Relaxed surfaces of AlCdSbS (Pca21)

Miller indices refer to the conventional cell with roughly a = 7.4 Å, b = 8.4 Å, c = 6.9 Å. A slab's termination, or an adsorbate's site, needn't be the most stable one. Unless it was free, the lattice is the bulk crystal's, which may come from another functional.

A (010) slab (12 Al, 12 Cd, 12 S and 12 Sb atoms), relaxed in r2SCAN+rVV10 with the first 16 atoms held:
48
Lattice="7.0015 0 0 0 7.3375 0 0 0 37.2943" pbc="T T F"
S 2.776 0.562 15.5
S 6.277 3.107 15.5
Cd 0.188 0.678 15.609
Cd 3.689 2.991 15.609
Al 6.834 4.121 17.471
Al 3.333 6.885 17.471
Sb 2.455 4.398 17.626
Sb 5.955 6.608 17.626
Sb 2.455 0.729 19.669
Sb 5.955 2.939 19.669
Al 6.834 0.452 19.823
Al 3.333 3.217 19.823
Cd 0.188 4.347 21.685
Cd 3.689 6.659 21.685
S 2.776 4.231 21.795
S 6.277 6.776 21.795
S 2.819 0.534 7.127
S 6.32 3.135 7.127
Cd 0.426 0.952 7.739
Cd 3.926 2.717 7.739
Al 6.837 4.114 9.096
Al 3.337 6.892 9.096
Sb 2.458 4.409 9.312
Sb 5.959 6.598 9.312
Sb 2.465 0.717 11.335
Sb 5.966 2.952 11.335
Al 6.834 0.453 11.515
Al 3.333 3.215 11.515
Cd 0.182 4.347 13.372
Cd 3.683 6.659 13.372
S 2.773 4.229 13.488
S 6.274 6.777 13.488
S 2.773 0.56 23.807
S 6.274 3.109 23.807
Cd 0.182 0.678 23.923
Cd 3.683 2.991 23.923
Al 6.834 4.122 25.78
Al 3.333 6.884 25.78
Sb 2.465 4.386 25.959
Sb 5.966 6.62 25.959
Sb 2.458 0.74 27.982
Sb 5.959 2.929 27.982
Al 6.837 0.446 28.198
Al 3.337 3.223 28.198
Cd 0.426 4.62 29.556
Cd 3.926 6.386 29.556
S 2.819 4.202 30.167
S 6.32 6.804 30.167
